Relaxed surfaces of IrGa3 (P42/n)

Miller indices refer to the conventional cell with roughly a = 9.2 Å, c = 6.4 Å. A slab's termination, or an adsorbate's site, needn't be the most stable one. Unless it was free, the lattice is the bulk crystal's, which may come from another functional.

A (201) slab (72 Ga and 24 Ir atoms), relaxed in r2SCAN:
96
Lattice="9.2316 0 0 0 15.8158 0 0 0 25.9681" pbc="T T F"
Ga 0 2.622 7.012
Ga 2.203 3.852 7.162
Ga 7.026 3.851 7.162
Ga 4.614 4.142 7.65
Ga 3.289 1.112 8.29
Ga 5.951 1.109 8.27
Ga 1.545 8.968 8.371
Ga 7.688 8.969 8.371
Ga 4.618 12.353 8.427
Ga 2.364 6.228 8.636
Ga 6.867 6.228 8.634
Ir 0 7.064 8.615
Ir 4.62 14.902 8.576
Ga 2.268 14.211 8.705
Ga 6.969 14.205 8.703
Ga 0 4.614 9.032
Ga 0.001 0.392 9.24
Ir 1.44 2.439 9.244
Ir 7.791 2.439 9.242
Ga 4.616 8.35 9.174
Ir 3.188 10.385 9.358
Ir 6.046 10.386 9.36
Ir 4.616 5.928 9.695
Ga 1.391 11.85 9.844
Ir 0.002 13.898 9.836
Ga 7.845 11.848 9.851
Ga 3.17 3.817 10.198
Ga 6.062 3.815 10.198
Ga 6.779 0.946 10.934
Ga 2.438 0.959 10.952
Ga 0.001 7.264 10.952
Ga 4.614 14.496 10.965
Ga 4.615 11.733 11.129
Ga 2.511 9.038 11.16
Ga 6.721 9.033 11.158
Ga 9.226 2.839 11.306
Ga 3.177 6.313 11.783
Ga 6.055 6.311 11.783
Ga 1.446 14.239 11.869
Ga 7.79 14.241 11.868
Ir 4.615 4.275 12.166
Ir 0 12.165 12.289
Ga 4.616 1.842 12.576
Ga 0 9.786 12.626
Ga 2.403 11.617 12.7
Ga 6.83 11.615 12.699
Ir 1.506 7.733 12.983
Ir 7.726 7.733 12.985
Ir 3.115 15.642 12.986
Ir 6.117 15.64 12.982
Ga 6.829 3.849 13.268
Ga 2.402 3.852 13.269
Ga 0 5.68 13.342
Ga 4.615 13.625 13.393
Ir 0 3.302 13.679
Ir 4.616 11.192 13.802
Ga 1.442 1.226 14.1
Ga 7.785 1.228 14.099
Ga 3.176 9.156 14.185
Ga 6.054 9.154 14.185
Ga 0.005 12.628 14.662
Ga 4.616 3.733 14.839
Ga 2.511 6.433 14.81
Ga 6.72 6.428 14.808
Ga 4.617 0.971 15.003
Ga -0.001 8.202 15.016
Ga 2.453 14.52 15.034
Ga 6.794 14.507 15.016
Ga 6.062 11.649 15.77
Ga 3.17 11.651 15.77
Ir 9.23 1.568 16.133
Ga 1.387 3.619 16.117
Ga 7.841 3.616 16.124
Ir 4.616 9.539 16.273
Ir 3.186 5.08 16.608
Ir 6.044 5.081 16.61
Ir 1.44 13.028 16.726
Ir 7.792 13.027 16.724
Ga 9.231 15.075 16.728
Ga 4.615 7.117 16.794
Ga 0 10.852 16.936
Ga 2.263 1.261 17.265
Ga 6.963 1.256 17.264
Ga 2.365 9.238 17.334
Ga 6.868 9.238 17.332
Ir 4.612 0.564 17.392
Ir 0 8.402 17.353
Ga 4.614 3.113 17.541
Ga 1.543 6.497 17.597
Ga 7.687 6.498 17.597
Ga 3.281 14.358 17.698
Ga 5.942 14.355 17.678
Ga 4.617 11.325 18.318
Ga 2.205 11.616 18.806
Ga 7.028 11.614 18.806
Ga 0 12.845 18.956

A (201) slab (72 Ga and 24 Ir atoms), relaxed in r2SCAN:
96
Lattice="9.2316 0 0 0 15.8158 0 0 0 25.9681" pbc="T T F"
Ga 0 2.591 7.01
Ga 2.204 3.828 7.147
Ga 7.028 3.828 7.146
Ga 4.616 4.117 7.632
Ga 3.291 1.115 8.267
Ga 5.938 1.116 8.272
Ga 1.547 8.946 8.422
Ga 7.684 8.946 8.418
Ga 4.616 12.367 8.457
Ga 2.359 6.208 8.623
Ga 6.873 6.209 8.623
Ir 0 7.052 8.627
Ir 4.615 14.901 8.587
Ga 2.261 14.212 8.717
Ga 6.969 14.214 8.717
Ga -0.001 4.601 9.029
Ga 0 0.38 9.245
Ir 1.44 2.427 9.241
Ir 7.792 2.427 9.241
Ga 4.615 8.324 9.153
Ir 3.205 10.374 9.372
Ir 6.026 10.373 9.369
Ir 4.616 5.896 9.659
Ir -0.001 13.885 9.843
Ga 1.397 11.836 9.872
Ga 7.833 11.837 9.868
Ga 3.158 3.823 10.196
Ga 6.073 3.823 10.195
Ga 2.463 0.934 10.924
Ga 6.773 0.937 10.928
Ga 0.001 7.269 10.963
Ga 4.616 14.487 10.973
Ga 2.553 9.068 11.211
Ga 6.68 9.064 11.206
Ga 4.617 11.725 11.153
Ga 0.002 2.821 11.298
Ga 3.22 6.347 11.776
Ga 6.013 6.346 11.776
Ga 1.446 14.234 11.876
Ga 7.783 14.232 11.876
Ir 4.616 4.261 12.17
Ir 0 12.166 12.297
Ga 4.615 1.837 12.568
Ga 0 9.774 12.615
Ga 2.37 11.602 12.783
Ga 6.861 11.596 12.78
Ir 1.516 7.733 12.985
Ir 7.715 7.733 12.983
Ir 3.115 15.641 12.984
Ir 6.117 15.641 12.984
Ga 2.371 3.871 13.188
Ga 6.861 3.864 13.185
Ga 0 5.693 13.353
Ga 4.617 13.63 13.4
Ir 0 3.3 13.671
Ir 4.616 11.205 13.798
Ga 1.449 1.234 14.092
Ga 7.786 1.232 14.092
Ga 3.219 9.121 14.193
Ga 6.012 9.119 14.192
Ga 9.23 12.645 14.67
Ga 4.615 3.741 14.815
Ga 2.551 6.402 14.762
Ga 6.679 6.398 14.757
Ga 4.616 0.98 14.995
Ga -0.001 8.198 15.005
Ga 2.459 14.529 15.04
Ga 6.769 14.532 15.045
Ga 3.159 11.644 15.773
Ga 6.074 11.643 15.772
Ir 0.001 1.582 16.125
Ga 1.399 3.63 16.1
Ga 7.834 3.63 16.096
Ir 4.616 9.571 16.309
Ir 3.205 5.093 16.599
Ir 6.027 5.093 16.596
Ir 1.44 13.039 16.727
Ir 7.791 13.039 16.727
Ga 0 15.087 16.723
Ga 4.616 7.142 16.816
Ga 0.001 10.865 16.939
Ga 2.263 1.252 17.252
Ga 6.97 1.254 17.251
Ir 0 8.415 17.341
Ga 2.359 9.258 17.345
Ga 6.873 9.258 17.345
Ir 4.617 0.566 17.381
Ga 4.616 3.1 17.511
Ga 7.684 6.52 17.547
Ga 1.547 6.521 17.55
Ga 3.293 14.351 17.696
Ga 5.941 14.352 17.701
Ga 4.615 11.349 18.336
Ga 2.203 11.638 18.822
Ga 7.028 11.638 18.821
Ga 0 12.875 18.958

A (201) slab (72 Ga and 24 Ir atoms), relaxed in r2SCAN:
96
Lattice="9.2316 0 0 0 15.8158 0 0 0 25.4915" pbc="T T F"
Ga 2.337 14.238 7.037
Ga 6.952 14.279 7.072
Ga 4.636 14.968 7.331
Ga 7.804 6.341 7.369
Ga 1.465 3.676 8.001
Ga 3.195 11.46 8.005
Ga 6.111 11.457 8.047
Ga 7.922 3.772 8.161
Ir 0.017 1.691 8.392
Ga 4.607 7.068 8.365
Ga 6.983 8.661 8.382
Ir 4.656 9.565 8.395
Ga 2.368 1.025 8.475
Ga 6.891 1.083 8.471
Ga 0.033 15.03 8.472
Ga 1.076 6.346 8.709
Ga 2.368 8.706 8.664
Ga 0.008 10.887 8.835
Ga 4.614 3.096 8.896
Ir 3.177 5.096 9.029
Ir 1.5 12.938 8.966
Ir 7.78 12.96 8.978
Ir 6.084 5.119 9.136
Ir 4.637 0.682 9.456
Ir 0.026 8.574 9.594
Ga 3.224 14.393 9.882
Ga 6.121 14.45 9.941
Ga 7.901 6.439 10.077
Ga 9.215 1.939 10.718
Ga 4.67 9.875 10.706
Ga 6.79 3.643 10.846
Ga 2.245 3.874 10.805
Ga 2.217 11.521 10.764
Ga 7.043 11.59 10.812
Ga 0.029 13.477 10.926
Ga 4.571 5.727 11.012
Ga 3.233 1.202 11.548
Ga 1.496 8.872 11.58
Ga 7.817 9.022 11.602
Ga 5.814 1.273 11.745
Ir 4.663 14.792 11.996
Ir 9.176 6.968 12.181
Ga 9.198 4.56 12.403
Ga 4.61 12.434 12.383
Ga 2.265 6.324 12.647
Ga 2.295 14.501 12.575
Ir 1.474 2.546 12.724
Ir 3.119 10.408 12.731
Ir 7.757 2.493 12.767
Ir 6.113 10.447 12.761
Ga 6.967 14.531 12.844
Ga 6.936 6.354 12.917
Ga 0.034 0.479 13.088
Ga 4.622 8.421 13.108
Ir 0.055 13.887 13.31
Ir 4.569 6.063 13.496
Ga 3.418 3.766 13.746
Ga 5.999 3.837 13.944
Ga 1.415 11.833 13.89
Ga 7.736 11.983 13.912
Ga 4.661 15.128 14.479
Ga 2.442 1.396 14.646
Ga 9.202 7.378 14.566
Ga 6.986 1.165 14.687
Ga 2.188 9.265 14.68
Ga 7.015 9.334 14.727
Ga 0.017 3.1 14.774
Ga 4.562 10.98 14.785
Ga 1.33 14.416 15.414
Ga 3.111 6.405 15.551
Ga 6.007 6.462 15.61
Ir 9.206 12.281 15.898
Ir 4.594 4.357 16.036
Ir 3.147 15.736 16.355
Ir 1.452 7.895 16.514
Ir 7.731 7.917 16.525
Ir 6.055 15.759 16.463
Ga 4.618 1.943 16.596
Ga 9.224 9.968 16.657
Ga 6.864 12.149 16.828
Ga 8.155 14.509 16.783
Ga 2.341 3.956 17.02
Ga 6.863 4.014 17.017
Ga 9.199 5.825 17.02
Ir 9.214 3.348 17.099
Ir 4.575 11.29 17.096
Ga 2.249 12.194 17.109
Ga 4.624 13.787 17.127
Ga 1.309 1.268 17.33
Ga 3.121 9.398 17.444
Ga 7.766 1.363 17.49
Ga 6.037 9.395 17.487
Ga 1.427 14.514 18.123
Ga 4.595 5.887 18.161
Ga 2.28 6.575 18.42
Ga 6.895 6.617 18.454

A (110) slab (48 Ga and 16 Ir atoms), relaxed in r2SCAN:
64
Lattice="6.421 0 0 0 13.0554 0 0 0 27.3754" pbc="T T F"
Ga 0.212 0.314 6.972
Ga 2.485 9.116 7.229
Ga 1.03 11.198 7.923
Ga 1.603 4.035 8.197
Ga 4.903 4.119 8.153
Ga 4.695 10.403 8.247
Ir 6.406 2.294 8.305
Ir 0.187 8.93 8.516
Ga 1.564 6.987 8.8
Ga 4.555 7.446 8.769
Ga 4.573 0.734 8.909
Ga 1.721 0.871 9.265
Ir 3.261 5.337 9.383
Ir 3.095 11.85 9.355
Ga 2.418 9.416 9.951
Ga 3.286 3.114 10.407
Ga 0.098 2.97 10.609
Ga 5.597 9.076 10.764
Ga 4.885 5.613 11.283
Ga 1.617 11.853 11.322
Ga 4.669 11.925 11.265
Ir 3.148 0.913 11.417
Ga 1.734 5.608 11.405
Ir 3.331 7.547 11.458
Ga 1.379 8.673 12.502
Ir 6.312 10.778 12.623
Ga 4.866 2.196 12.673
Ir 0.036 4.333 12.65
Ga 1.875 2.469 12.929
Ga 4.276 9.196 13.085
Ga 6.409 13.039 13.595
Ga 3.477 6.585 13.704
Ga 2.944 12.998 13.672
Ga 0.012 6.544 13.781
Ga 2.145 10.387 14.29
Ga 4.546 4.059 14.447
Ir 6.385 2.195 14.725
Ga 1.555 4.332 14.703
Ir 0.109 8.805 14.752
Ga 5.042 10.91 14.873
Ir 3.09 12.036 15.918
Ga 4.687 0.92 15.971
Ir 3.273 5.615 15.958
Ga 1.536 0.915 16.092
Ga 1.752 7.658 16.111
Ga 4.804 7.73 16.053
Ga 0.824 10.507 16.611
Ga 6.323 3.558 16.767
Ga 3.135 3.414 16.968
Ga 4.003 10.167 17.425
Ir 3.16 1.19 17.992
Ir 3.326 7.733 18.02
Ga 4.7 5.656 18.11
Ga 1.848 5.793 18.467
Ga 1.866 12.137 18.607
Ga 4.857 12.596 18.575
Ir 6.234 10.653 18.86
Ir 0.015 4.234 19.07
Ga 1.726 9.18 19.129
Ga 1.518 2.409 19.222
Ga 4.818 2.493 19.178
Ga 5.391 8.385 19.452
Ga 3.936 10.467 20.146
Ga 6.209 6.213 20.403

A (001) slab (48 Ga and 16 Ir atoms), relaxed in r2SCAN with the first 24 atoms held:
64
Lattice="9.2316 0 0 0 9.2316 0 0 0 27.3491" pbc="T T F"
Ga 2.308 2.308 12.211
Ir 1.451 0 12.448
Ir 7.78 0 12.435
Ga 6.924 2.308 12.38
Ir 3.165 4.616 12.448
Ir 6.067 4.615 12.435
Ga 2.308 6.924 12.503
Ga 6.924 6.924 12.672
Ga 8.325 4.645 13.581
Ga 5.522 9.202 13.581
Ga 0.003 1.603 13.768
Ga 4.613 3.012 13.768
Ga 3.012 0.003 14.326
Ga 1.603 4.613 14.326
Ga 4.645 5.522 14.513
Ga 9.202 8.325 14.513
Ga 6.924 6.924 15.421
Ir 4.616 1.451 15.645
Ga 6.924 2.308 15.59
Ir 0 3.165 15.645
Ir 0 6.067 15.659
Ga 2.308 6.924 15.714
Ir 4.615 7.78 15.659
Ga 2.308 2.308 15.883
Ga 6.172 0.044 7.747
Ga 7.675 4.571 7.747
Ga 2.946 0.024 7.992
Ga 1.669 4.592 7.992
Ga 4.598 5.256 8.547
Ga 6.924 6.924 8.51
Ga 0.018 8.592 8.547
Ga 2.308 6.924 8.684
Ga 6.924 2.308 8.825
Ga 2.308 2.308 8.936
Ir 9.217 6.146 9.168
Ir 4.63 7.702 9.168
Ir 4.62 1.37 9.334
Ir 9.227 3.246 9.334
Ga 0.015 1.115 10.534
Ga 4.601 3.501 10.534
Ga 7.686 4.706 10.633
Ga 6.161 9.142 10.633
Ga 1.078 4.68 11.103
Ga 3.538 9.167 11.103
Ga 4.626 6.263 11.154
Ga 9.221 7.584 11.154
Ga 7.737 4.642 17.103
Ga 6.111 9.205 17.103
Ga 1.255 4.63 17.352
Ga 3.361 9.217 17.352
Ga 0.01 1.454 17.468
Ga 4.605 3.162 17.468
Ga 4.601 6.146 17.568
Ga 0.015 7.702 17.568
Ir 1.537 0.005 18.846
Ir 7.739 0.004 18.819
Ir 3.079 4.611 18.846
Ir 6.108 4.612 18.819
Ga 2.308 2.308 19.239
Ga 6.924 2.308 19.171
Ga 2.308 6.924 19.225
Ga 6.924 6.924 19.164
Ga 4.616 4.625 20.718
Ga 0 9.222 20.718

A (001) slab (48 Ga and 16 Ir atoms), relaxed in r2SCAN with the first 24 atoms held:
64
Lattice="9.2316 0 0 0 9.2316 0 0 0 27.3491" pbc="T T F"
Ga 2.308 2.308 12.211
Ir 1.451 0 12.448
Ir 7.78 0 12.435
Ga 6.924 2.308 12.38
Ir 3.165 4.616 12.448
Ir 6.067 4.615 12.435
Ga 2.308 6.924 12.503
Ga 6.924 6.924 12.672
Ga 8.325 4.645 13.581
Ga 5.522 9.202 13.581
Ga 0.003 1.603 13.768
Ga 4.613 3.012 13.768
Ga 3.012 0.003 14.326
Ga 1.603 4.613 14.326
Ga 4.645 5.522 14.513
Ga 9.202 8.325 14.513
Ga 6.924 6.924 15.421
Ir 4.616 1.451 15.645
Ga 6.924 2.308 15.59
Ir 0 3.165 15.645
Ir 0 6.067 15.659
Ga 2.308 6.924 15.714
Ir 4.615 7.78 15.659
Ga 2.308 2.308 15.883
Ga 6.186 0.019 7.717
Ga 7.661 4.597 7.717
Ga 3.014 0.015 7.772
Ga 1.602 4.601 7.772
Ga 2.308 6.924 8.53
Ga 6.924 6.924 8.488
Ga 4.615 5.251 8.556
Ga 0.001 8.596 8.556
Ga 2.308 2.308 8.743
Ga 6.924 2.308 8.744
Ir 9.229 6.135 9.164
Ir 4.618 7.713 9.164
Ir 4.614 1.38 9.26
Ir 0.002 3.236 9.26
Ga 9.229 1.139 10.522
Ga 4.619 3.477 10.522
Ga 7.72 4.672 10.617
Ga 6.128 9.175 10.617
Ga 1.4 4.673 10.735
Ga 3.216 9.175 10.735
Ga 4.642 6.271 11.146
Ga 9.205 7.577 11.146
Ga 7.74 4.641 17.107
Ga 6.108 9.207 17.107
Ga 1.25 4.629 17.355
Ga 3.365 9.219 17.355
Ga 0.012 1.444 17.456
Ga 4.604 3.172 17.456
Ga 4.6 6.134 17.552
Ga 0.016 7.713 17.552
Ir 1.538 0.004 18.846
Ir 7.739 0.004 18.818
Ir 3.078 4.612 18.846
Ir 6.108 4.612 18.818
Ga 2.308 2.308 19.235
Ga 6.924 2.308 19.167
Ga 2.308 6.924 19.225
Ga 6.924 6.924 19.163
Ga 4.615 4.621 20.717
Ga 0 9.227 20.717

A (102) slab (96 Ga and 32 Ir atoms), relaxed in r2SCAN with the first 44 atoms held:
128
Lattice="9.2316 0 0 0 19.5478 0 0 0 26.4372" pbc="T T F"
Ir 0 15.361 11.219
Ga 3.709 8.98 11.253
Ga 0.003 0.937 11.439
Ga 3.012 18.79 11.438
Ga 9.202 17.87 11.56
Ir 3.165 4.217 11.696
Ir 6.067 4.22 11.709
Ga 0.029 10.115 11.845
Ga 9.229 7.499 11.966
Ga 6.219 9.194 11.967
Ga 2.308 11.737 12.242
Ir 0 12.624 12.185
Ga 5.522 19.004 12.152
Ga 4.619 6.168 12.429
Ga 6.924 2.059 12.519
Ga 6.924 11.833 12.519
Ga 4.645 15.223 12.481
Ga 2.308 2.114 12.679
Ir 4.616 11.005 12.748
Ga 0.907 4.565 12.788
Ga 1.603 14.425 12.956
Ir 1.451 19.404 13.212
Ir 7.78 19.409 13.225
Ga 7.628 4.84 13.481
Ga 8.325 14.7 13.649
Ir 4.615 8.26 13.689
Ga 6.924 17.151 13.759
Ga 2.308 7.432 13.918
Ga 2.308 17.206 13.918
Ga 4.586 4.042 13.956
Ga 4.613 13.097 14.009
Ga 6.924 7.529 14.195
Ga 3.709 0.261 14.285
Ir 0 6.641 14.252
Ga 3.012 10.071 14.471
Ga 0.003 11.766 14.471
Ga 9.202 9.15 14.593
Ir 3.165 15.045 14.728
Ir 6.067 15.049 14.741
Ga 0.029 1.395 14.877
Ga 6.219 0.475 14.999
Ga 9.229 18.328 14.998
Ir 0 3.905 15.218
Ga 5.522 10.285 15.184
Ga 1.494 13.009 7.238
Ga 7.721 2.702 7.361
Ga 2.072 5.363 7.573
Ga 6.733 5.527 7.75
Ga 6.819 15.041 7.677
Ga 4.559 10.94 8.02
Ga 8.416 12.498 8.011
Ir 4.344 6.228 8.113
Ir 7.7 17.291 8.069
Ga 5.348 2.11 8.192
Ir 9.031 4.644 8.223
Ga 3.082 8.32 8.202
Ga 5.408 17.813 8.34
Ga 9.17 10.007 8.683
Ir 6.075 12.933 8.724
Ga 0.224 15.81 8.76
Ga 9.202 6.912 8.945
Ir 3.284 12.84 8.868
Ga 2.824 17.975 8.857
Ga 7.139 0.218 8.966
Ga 2.332 1.116 9.007
Ga 0.343 18.722 8.966
Ir 9.222 1.75 9.13
Ga 5.515 8.142 9.198
Ga 6.772 10.628 9.265
Ga 4.49 14.904 9.33
Ga 2.311 10.743 9.436
Ga 4.651 4.363 9.545
Ir 4.551 0.263 9.596
Ga 1.475 3.669 9.87
Ga 1.101 13.368 9.949
Ga 7.769 3.566 10.088
Ir 1.448 8.576 10.145
Ir 7.767 8.551 10.194
Ga 2.721 6.374 10.345
Ga 7.035 16.504 10.425
Ga 7.558 13.642 10.529
Ir 4.564 16.998 10.641
Ga 6.964 6.254 10.705
Ga 2.29 16.107 10.865
Ga 4.662 12.822 11.022
Ga 4.593 2.172 11.134
Ga 4.638 17.093 15.303
Ga 4.569 6.443 15.415
Ga 6.941 3.159 15.572
Ga 2.268 13.011 15.733
Ir 4.668 2.267 15.796
Ga 1.674 5.624 15.908
Ga 2.196 2.762 16.012
Ga 6.51 12.891 16.092
Ir 1.464 10.715 16.243
Ir 7.783 10.689 16.292
Ga 1.463 15.699 16.349
Ga 8.13 5.897 16.488
Ga 7.757 15.596 16.567
Ir 4.681 19.002 16.841
Ga 4.581 14.902 16.892
Ga 6.92 8.522 17.001
Ga 4.741 4.361 17.107
Ga 2.46 8.637 17.172
Ga 3.716 11.123 17.239
Ir 0.009 17.515 17.307
Ga 6.9 18.149 17.43
Ga 8.888 0.543 17.471
Ga 0.03 12.353 17.493
Ga 2.092 19.047 17.471
Ga 6.408 1.29 17.581
Ir 5.947 6.425 17.569
Ga 9.007 3.456 17.678
Ir 3.156 6.332 17.713
Ga 0.061 9.258 17.754
Ga 3.824 1.452 18.097
Ga 6.149 10.945 18.236
Ir 0.2 14.621 18.214
Ga 3.883 17.155 18.245
Ir 4.888 13.037 18.324
Ir 1.532 1.974 18.368
Ga 0.815 6.767 18.426
Ga 4.672 8.325 18.417
Ga 2.498 13.738 18.687
Ga 2.413 4.224 18.761
Ga 7.16 13.902 18.864
Ga 1.511 16.563 19.076
Ga 7.738 6.256 19.199
